Relaxed structures from a DFT study of HF adsorbed on bare Cu(111)

They can include metastable forms and reference structures, such as a clean host or a free molecule. Learned potentials proposed many of the starting structures, and made any amorphous part.

A slab (Cu64FH), relaxed in r2SCAN+rVV10 with the first 32 atoms held:
66
Lattice="10.07 0 0 -5.035 8.7209 0 0 0 23" pbc="T T F"
Cu 0 1.454 5
Cu 2.518 1.454 5
Cu 5.035 1.454 5
Cu 7.553 1.454 5
Cu -1.259 3.634 5
Cu 1.259 3.634 5
Cu 3.776 3.634 5
Cu 6.294 3.634 5
Cu -2.518 5.814 5
Cu 0 5.814 5
Cu 2.518 5.814 5
Cu 5.035 5.814 5
Cu -3.776 7.994 5
Cu -1.259 7.994 5
Cu 1.259 7.994 5
Cu 3.776 7.994 5
Cu 1.259 0.727 7.056
Cu 3.776 0.727 7.056
Cu 6.294 0.727 7.056
Cu 8.811 0.727 7.056
Cu 0 2.907 7.056
Cu 2.518 2.907 7.056
Cu 5.035 2.907 7.056
Cu 7.553 2.907 7.056
Cu -1.259 5.087 7.056
Cu 1.259 5.087 7.056
Cu 3.776 5.087 7.056
Cu 6.294 5.087 7.056
Cu -2.518 7.267 7.056
Cu 0 7.267 7.056
Cu 2.518 7.267 7.056
Cu 5.035 7.267 7.056
Cu 2.48 0.021 9.097
Cu 4.999 0.021 9.098
Cu 7.517 0.022 9.096
Cu 10.033 0.022 9.099
Cu 1.222 2.199 9.092
Cu 3.739 2.201 9.098
Cu 6.258 2.201 9.099
Cu 8.775 2.199 9.093
Cu -0.037 4.386 9.099
Cu 2.482 4.382 9.095
Cu 4.998 4.382 9.098
Cu 7.516 4.382 9.096
Cu -1.293 6.561 9.105
Cu 1.22 6.561 9.105
Cu 3.74 6.562 9.097
Cu 6.257 6.562 9.097
Cu -0.045 1.482 11.133
Cu 2.47 1.481 11.129
Cu 4.989 1.482 11.128
Cu 7.508 1.481 11.129
Cu -1.304 3.654 11.118
Cu 1.213 3.653 11.117
Cu 3.73 3.66 11.128
Cu 6.249 3.66 11.128
Cu -2.569 5.839 11.126
Cu -0.046 5.843 11.15
Cu 2.477 5.839 11.126
Cu 4.989 5.841 11.129
Cu -3.823 8.022 11.127
Cu -1.307 8.027 11.124
Cu 1.216 8.027 11.123
Cu 3.731 8.021 11.127
H -0.022 4.58 13.395
F -0.042 5.442 13.753

A slab (Cu64FH), relaxed in r2SCAN+rVV10 with the first 32 atoms held:
66
Lattice="10.07 0 0 -5.035 8.7209 0 0 0 23" pbc="T T F"
Cu 0 1.454 5
Cu 2.518 1.454 5
Cu 5.035 1.454 5
Cu 7.553 1.454 5
Cu -1.259 3.634 5
Cu 1.259 3.634 5
Cu 3.776 3.634 5
Cu 6.294 3.634 5
Cu -2.518 5.814 5
Cu 0 5.814 5
Cu 2.518 5.814 5
Cu 5.035 5.814 5
Cu -3.776 7.994 5
Cu -1.259 7.994 5
Cu 1.259 7.994 5
Cu 3.776 7.994 5
Cu 1.259 0.727 7.056
Cu 3.776 0.727 7.056
Cu 6.294 0.727 7.056
Cu 8.811 0.727 7.056
Cu 0 2.907 7.056
Cu 2.518 2.907 7.056
Cu 5.035 2.907 7.056
Cu 7.553 2.907 7.056
Cu -1.259 5.087 7.056
Cu 1.259 5.087 7.056
Cu 3.776 5.087 7.056
Cu 6.294 5.087 7.056
Cu -2.518 7.267 7.056
Cu 0 7.267 7.056
Cu 2.518 7.267 7.056
Cu 5.035 7.267 7.056
Cu 2.481 0.021 9.098
Cu 4.998 0.021 9.096
Cu 7.516 0.021 9.098
Cu 10.035 0.022 9.097
Cu 1.223 2.199 9.094
Cu 3.74 2.201 9.097
Cu 6.258 2.201 9.097
Cu 8.775 2.202 9.1
Cu -0.038 4.381 9.09
Cu 2.482 4.385 9.102
Cu 4.999 4.381 9.098
Cu 7.517 4.381 9.099
Cu -1.296 6.563 9.093
Cu 1.226 6.561 9.102
Cu 3.737 6.561 9.106
Cu 6.259 6.562 9.097
Cu -0.045 1.481 11.131
Cu 2.471 1.481 11.127
Cu 4.989 1.48 11.128
Cu 7.507 1.482 11.128
Cu -1.302 3.662 11.135
Cu 1.206 3.658 11.116
Cu 3.732 3.656 11.125
Cu 6.251 3.659 11.127
Cu -2.561 5.841 11.13
Cu -0.052 5.835 11.117
Cu 4.997 5.84 11.124
Cu -3.82 8.021 11.127
Cu -1.304 8.019 11.126
Cu 1.21 8.025 11.125
Cu 3.734 8.027 11.123
Cu 2.475 5.843 11.151
H 1.394 5.213 13.4
F 2.144 5.65 13.742

A slab (Cu64FH), relaxed in rev-vdW-DF2 with the first 32 atoms held:
66
Lattice="10.204 0 0 -5.102 8.8369 0 0 0 23.3059" pbc="T T F"
Cu 0 1.473 5.066
Cu 2.551 1.473 5.066
Cu 5.102 1.473 5.066
Cu 7.653 1.473 5.066
Cu -1.276 3.682 5.066
Cu 1.276 3.682 5.066
Cu 3.826 3.682 5.066
Cu 6.378 3.682 5.066
Cu -2.551 5.891 5.066
Cu 0 5.891 5.066
Cu 2.551 5.891 5.066
Cu 5.102 5.891 5.066
Cu -3.826 8.1 5.066
Cu -1.276 8.1 5.066
Cu 1.276 8.1 5.066
Cu 3.826 8.1 5.066
Cu 1.276 0.737 7.15
Cu 3.826 0.737 7.15
Cu 6.378 0.737 7.15
Cu 8.928 0.737 7.15
Cu 0 2.946 7.15
Cu 2.551 2.946 7.15
Cu 5.102 2.946 7.15
Cu 7.653 2.946 7.15
Cu -1.276 5.155 7.15
Cu 1.276 5.155 7.15
Cu 3.826 5.155 7.15
Cu 6.378 5.155 7.15
Cu -2.551 7.364 7.15
Cu 0 7.364 7.15
Cu 2.552 7.364 7.15
Cu 5.102 7.364 7.15
Cu 2.518 0.019 9.217
Cu 5.069 0.019 9.217
Cu 7.62 0.019 9.217
Cu 10.171 0.019 9.216
Cu 1.242 2.228 9.216
Cu 3.793 2.228 9.218
Cu 6.345 2.228 9.216
Cu 8.896 2.229 9.217
Cu -0.034 4.437 9.212
Cu 2.519 4.437 9.213
Cu 5.069 4.438 9.218
Cu 7.62 4.437 9.218
Cu -1.309 6.647 9.216
Cu 1.242 6.648 9.212
Cu 3.794 6.647 9.216
Cu 6.344 6.647 9.217
Cu -0.04 1.496 11.276
Cu 2.51 1.496 11.275
Cu 5.062 1.496 11.276
Cu 7.614 1.496 11.276
Cu -1.314 3.706 11.278
Cu 1.235 3.708 11.272
Cu 3.785 3.706 11.278
Cu 6.338 3.705 11.276
Cu -2.59 5.914 11.276
Cu -0.038 5.913 11.273
Cu 2.509 5.913 11.272
Cu 5.061 5.915 11.276
Cu -3.867 8.124 11.276
Cu -1.315 8.123 11.275
Cu 1.236 8.122 11.278
Cu 3.786 8.124 11.276
H 1.241 5.188 13.424
F 1.297 5.2 14.369

A slab (Cu64FH), relaxed in vdW-DF2 with the first 32 atoms held:
66
Lattice="10.6168 0 0 -5.3084 9.1944 0 0 0 24.2489" pbc="T T F"
Cu 0 1.533 5.271
Cu 2.655 1.533 5.271
Cu 5.308 1.533 5.271
Cu 7.963 1.533 5.271
Cu -1.327 3.831 5.271
Cu 1.327 3.831 5.271
Cu 3.981 3.831 5.271
Cu 6.636 3.831 5.271
Cu -2.655 6.13 5.271
Cu 0 6.13 5.271
Cu 2.655 6.13 5.271
Cu 5.308 6.13 5.271
Cu -3.981 8.428 5.271
Cu -1.327 8.428 5.271
Cu 1.327 8.428 5.271
Cu 3.981 8.428 5.271
Cu 1.327 0.766 7.439
Cu 3.981 0.766 7.439
Cu 6.636 0.766 7.439
Cu 9.289 0.766 7.439
Cu 0 3.065 7.439
Cu 2.655 3.065 7.439
Cu 5.308 3.065 7.439
Cu 7.963 3.065 7.439
Cu -1.327 5.363 7.439
Cu 1.327 5.363 7.439
Cu 3.981 5.363 7.439
Cu 6.636 5.363 7.439
Cu -2.655 7.662 7.439
Cu 0 7.662 7.439
Cu 2.655 7.662 7.439
Cu 5.308 7.662 7.439
Cu 2.632 0.013 9.589
Cu 5.286 0.012 9.588
Cu 7.94 0.013 9.588
Cu 10.594 0.013 9.589
Cu 1.305 2.311 9.587
Cu 3.959 2.311 9.589
Cu 6.614 2.312 9.589
Cu 9.267 2.31 9.587
Cu -0.022 4.61 9.581
Cu 2.632 4.611 9.587
Cu 5.286 4.61 9.589
Cu 7.94 4.61 9.587
Cu -1.35 6.909 9.587
Cu 1.305 6.91 9.587
Cu 3.958 6.909 9.589
Cu 6.613 6.909 9.59
Cu -0.022 1.545 11.743
Cu 2.631 1.546 11.741
Cu 5.286 1.545 11.741
Cu 7.941 1.545 11.741
Cu -1.346 3.845 11.737
Cu 1.301 3.846 11.737
Cu 3.958 3.844 11.741
Cu 6.614 3.843 11.74
Cu -2.676 6.142 11.743
Cu -0.022 6.138 11.738
Cu 2.631 6.142 11.743
Cu 5.286 6.142 11.741
Cu -4.004 8.441 11.741
Cu -1.348 8.44 11.74
Cu 1.305 8.44 11.741
Cu 3.958 8.441 11.742
H -0.019 4.568 14.049
F -0.041 4.578 14.992
